Relaxed structures from a DFT study of anatase TiO2 with 1 Zn for Ti and 2 Sb for Ti in 8 formula units; lowest arrangement found, stress-free

They can include metastable forms, forms that only their symmetry keeps from distorting, and reference structures, such as a clean host or a free molecule. Many lattices were held, and may come from another functional. Learned potentials proposed many of the starting structures, and made any amorphous part.

A crystal, started in the anatase structure (Ti5ZnSb2O16), loosely relaxed in PBEsol with the lattice free:
{"group": "Cm", "cell": {"a": 7.698, "b": 7.595, "c": 9.803, "beta": 90.35}, "sites": [["O", "2a", 0.0017, 0, 0.3038], ["O", "2a", 0.2469, 0.5, 0.0268], ["O", "2a", 0.2502, 0.5, 0.479], ["O", "2a", 0.2509, 0, 0.0407], ["O", "2a", 0.2545, 0, 0.4625], ["O", "2a", 0.4951, 0, 0.7125], ["O", "2a", 0.4978, 0, 0.3095], ["O", "2a", 0.4984, 0.5, 0.7118], ["O", "4b", 0.0006, 0.2531, 0.5531], ["O", "4b", 0.2474, 0.2487, 0.7945], ["O", "4b", 0.2495, 0.2491, 0.1982], ["O", "4b", 0.4982, 0.2516, 0.9554], ["Sb", "2a", 0.0032, 0, 0.5069], ["Sb", "2a", 0.253, 0, 0.249], ["Ti", "2a", 0.0168, 0.5, 0.5055], ["Ti", "4b", 0.2482, 0.2578, 0.997], ["Ti", "4b", 0.49, 0.2442, 0.7614], ["Zn", "2a", 0.2462, 0.5, 0.2502]]}

A crystal, started in the anatase structure (16 O, 2 Sb, 5 Ti and 1 Zn atoms), loosely relaxed in PBEsol with the lattice free:
24
Lattice="3.8192 3.8473 -0.0067 3.8202 -3.8483 0.0091 -0.0031 0.0198 -9.7596" pbc="T T T"
Ti 3.855 -0.056 -9.672
Ti 3.801 3.72 -9.682
O 3.831 1.93 -9.538
O 3.834 -1.908 -9.391
O 3.825 -3.782 -7.815
O 3.81 -0.031 -7.828
Ti 3.809 -1.915 -7.412
Zn 3.827 1.935 -7.378
O 5.674 -1.897 -6.869
O 1.982 -1.927 -6.839
O 3.805 -1.882 -5.263
O 3.849 1.945 -5.159
Ti 5.71 1.89 -5.003
Sb 5.738 -1.869 -4.913
O 1.913 0.005 -4.433
O 5.752 0.058 -4.409
O 1.932 -1.906 -2.853
O 5.727 -1.863 -2.877
Sb 1.922 0.029 -2.416
Ti 5.743 0.133 -2.368
O 3.813 -3.812 -2.028
O 3.853 0.024 -2.049
O 5.738 -0.015 -0.466
O 1.928 -0.015 -0.439

A crystal, started in the anatase structure (Ti5ZnSb2O16), relaxed in PBEsol with the lattice free:
{"group": "P2", "cell": {"a": 5.4, "b": 5.402, "c": 9.853, "beta": 90.0}, "sites": [["O", "2e", 0.0023, 0.2417, 0.7227], ["O", "2e", 0.0088, 0.7484, 0.2011], ["O", "2e", 0.2506, 0.9983, 0.0408], ["O", "2e", 0.2517, 0.5008, 0.954], ["O", "2e", 0.257, 0.5096, 0.5512], ["O", "2e", 0.2594, 0.9934, 0.4454], ["O", "2e", 0.4923, 0.2481, 0.2011], ["O", "2e", 0.5, 0.7561, 0.7109], ["Sb", "2e", 0.2504, 0.4992, 0.7505], ["Ti", "1a", 0, 0.7628, 0], ["Ti", "1c", 0.5, 0.2332, 0], ["Ti", "1d", 0.5, 0.7578, 0.5], ["Ti", "2e", 0.2439, 0.0048, 0.2562], ["Zn", "1b", 0, 0.2501, 0.5]]}

A crystal, started in the anatase structure (Ti5ZnSb2O16), relaxed in r2SCAN+rVV10 with the lattice free:
{"group": "P2", "cell": {"a": 5.398, "b": 5.399, "c": 9.79, "beta": 90.02}, "sites": [["O", "2e", 0.0035, 0.7575, 0.7758], ["O", "2e", 0.0076, 0.2524, 0.2973], ["O", "2e", 0.2506, 0.0018, 0.4599], ["O", "2e", 0.2517, 0.4993, 0.5455], ["O", "2e", 0.257, 0.4909, 0.9492], ["O", "2e", 0.2588, 0.0065, 0.0535], ["O", "2e", 0.4928, 0.7506, 0.2973], ["O", "2e", 0.4991, 0.2446, 0.7874], ["Sb", "2e", 0.2505, 0.5009, 0.7496], ["Ti", "1b", 0, 0.2379, 0.5], ["Ti", "1c", 0.5, 0.2427, 0], ["Ti", "1d", 0.5, 0.7663, 0.5], ["Ti", "2e", 0.2435, 0.995, 0.2435], ["Zn", "1a", 0, 0.7496, 0]]}

A crystal, started in the anatase structure (Ti5ZnSb2O16), relaxed in LDA with the lattice free:
{"group": "P2", "cell": {"a": 5.354, "b": 5.356, "c": 9.767, "beta": 90.01}, "sites": [["O", "2e", 0.0036, 0.7597, 0.7772], ["O", "2e", 0.0097, 0.253, 0.2986], ["O", "2e", 0.2505, 0.0017, 0.4588], ["O", "2e", 0.2519, 0.4991, 0.5458], ["O", "2e", 0.2563, 0.4907, 0.9498], ["O", "2e", 0.2587, 0.0053, 0.0539], ["O", "2e", 0.4915, 0.7509, 0.2986], ["O", "2e", 0.4992, 0.2429, 0.7892], ["Sb", "2e", 0.2503, 0.501, 0.7501], ["Ti", "1b", 0, 0.2381, 0.5], ["Ti", "1c", 0.5, 0.2411, 0], ["Ti", "1d", 0.5, 0.7656, 0.5], ["Ti", "2e", 0.2441, 0.9955, 0.2441], ["Zn", "1a", 0, 0.7505, 0]]}
